Relaxed crystal structures

LiMn3O4 (Cmmm), relaxed in r2SCAN+U:
{"group": "Cmmm", "cell": {"a": 6.039, "b": 9.037, "c": 2.977}, "sites": [["Li", "2b", 0.5, 0, 0], ["Mn", "2a", 0, 0, 0], ["Mn", "4f", 0.25, 0.25, 0.5], ["O", "4h", 0.2265, 0, 0.5], ["O", "4i", 0, 0.2554, 0]]}

LiMn2O3 (C2/m), relaxed in r2SCAN+U:
{"group": "C2/m", "cell": {"a": 9.473, "b": 4.092, "c": 3.071, "beta": 103.89}, "sites": [["Li", "2a", 0, 0, 0], ["Mn", "4i", 0.339, 0, 0.3398], ["O", "2b", 0, 0.5, 0], ["O", "4i", 0.1728, 0, 0.6713]]}

LiMn2O3 (P-1), relaxed in r2SCAN+U:
{"group": "P-1", "cell": {"a": 5.138, "b": 5.11, "c": 5.151, "alpha": 116.11, "beta": 79.42, "gamma": 106.3}, "sites": [["Li", "1a", 0, 0, 0], ["Li", "1e", 0.5, 0.5, 0], ["Mn", "2i", 0.0007, 0.3359, 0.6749], ["Mn", "2i", 0.4985, 0.8441, 0.6809], ["O", "2i", 0.7538, 0.2453, 0.9784], ["O", "2i", 0.2396, 0.098, 0.6727], ["O", "2i", 0.7616, 0.5597, 0.6348]]}

LiMn2O4 (Pnma), relaxed in r2SCAN+U:
{"group": "Pnma", "cell": {"a": 8.608, "b": 2.836, "c": 10.969}, "sites": [["Li", "4c", 0.7468, 0.25, 0.6438], ["Mn", "4c", 0.4197, 0.25, 0.0979], ["Mn", "4c", 0.4327, 0.25, 0.6172], ["O", "4c", 0.2127, 0.25, 0.1585], ["O", "4c", 0.1214, 0.25, 0.4801], ["O", "4c", 0.5188, 0.25, 0.8021], ["O", "4c", 0.4215, 0.25, 0.4127]]}

Li5Mn7O16 (P2/m), relaxed in r2SCAN+U:
{"group": "P2/m", "cell": {"a": 5.745, "b": 5.711, "c": 8.279, "beta": 88.39}, "sites": [["Li", "1a", 0, 0, 0], ["Li", "2m", 0.2403, 0, 0.6219], ["Li", "2n", 0.7399, 0.5, 0.1117], ["Mn", "1h", 0.5, 0.5, 0.5], ["Mn", "1d", 0.5, 0, 0], ["Mn", "1f", 0, 0.5, 0.5], ["Mn", "4o", 0.2487, 0.248, 0.2431], ["O", "2m", 0.0389, 0, 0.2542], ["O", "2m", 0.4774, 0, 0.2336], ["O", "2n", 0.5345, 0.5, 0.7526], ["O", "2n", 0.9773, 0.5, 0.7338], ["O", "4o", 0.264, 0.2292, 0.0225], ["O", "4o", 0.2454, 0.2768, 0.4835]]}

Li5Mn7O16 (Pnnm), relaxed in r2SCAN+U:
{"group": "Pnnm", "cell": {"a": 8.231, "b": 11.564, "c": 5.712}, "sites": [["Li", "2a", 0, 0, 0], ["Li", "4g", 0.3787, 0.1195, 0], ["Li", "4g", 0.385, 0.6228, 0], ["Mn", "2c", 0, 0.5, 0], ["Mn", "4g", 0.0018, 0.2498, 0], ["Mn", "8h", 0.2421, 0.8725, 0.2478], ["O", "4g", 0.234, 0.2581, 0], ["O", "4g", 0.2338, 0.7581, 0], ["O", "4g", 0.2464, 0.9771, 0], ["O", "4g", 0.264, 0.4781, 0], ["O", "8h", 0.0184, 0.861, 0.2307], ["O", "8h", 0.0206, 0.3753, 0.2243]]}

Li5Mn7O16 (R3), relaxed in r2SCAN+U:
{"group": "R3", "cell": {"a": 11.56, "c": 14.037}, "sites": [["Li", "3a", 0, 0, 0.25], ["Li", "9b", 0.1616, 0.8308, 0.3299], ["Li", "9b", 0.667, 0.8377, 0.5863], ["Li", "9b", 0.4157, 0.3323, 0.4602], ["Mn", "3a", 0, 0, 0.0063], ["Mn", "3a", 0, 0, 0.6251], ["Mn", "9b", 0.6674, 0.5871, 0.4597], ["Mn", "9b", 0.9168, 0.0858, 0.4564], ["Mn", "9b", 0.0844, 0.1712, 0.7928], ["Mn", "9b", 0.3298, 0.1627, 0.2912], ["O", "3a", 0, 0, 0.3886], ["O", "3a", 0, 0, 0.8609], ["O", "9b", 0.5748, 0.6539, 0.5374], ["O", "9b", 0.253, 0.0121, 0.3797], ["O", "9b", 0.7749, 0.2514, 0.3776], ["O", "9b", 0.9789, 0.7526, 0.373], ["O", "9b", 0.3209, 0.149, 0.5291], ["O", "9b", 0.93, 0.8525, 0.7123], ["O", "9b", 0.56, 0.9155, 0.5437], ["O", "9b", 0.1859, 0.0778, 0.2071], ["O", "9b", 0.0773, 0.1472, 0.5379], ["O", "9b", 0.1729, 0.8502, 0.7214]]}

LiMn2O4 (P41), relaxed in r2SCAN+U:
{"group": "P4_1", "cell": {"a": 5.909, "c": 8.079}, "sites": [["Li", "4a", 0.2464, 0.2538, 0.375], ["Mn", "4a", -0.0096, 0.2569, -0.0025], ["Mn", "4a", 0.493, 0.2585, 0.0012], ["O", "4a", 0.7112, 0.0223, 0.0125], ["O", "4a", 0.7424, 0.4722, 0.0138], ["O", "4a", 0.2458, 0.0475, 0.9909], ["O", "4a", 0.2777, 0.4952, 0.9816]]}
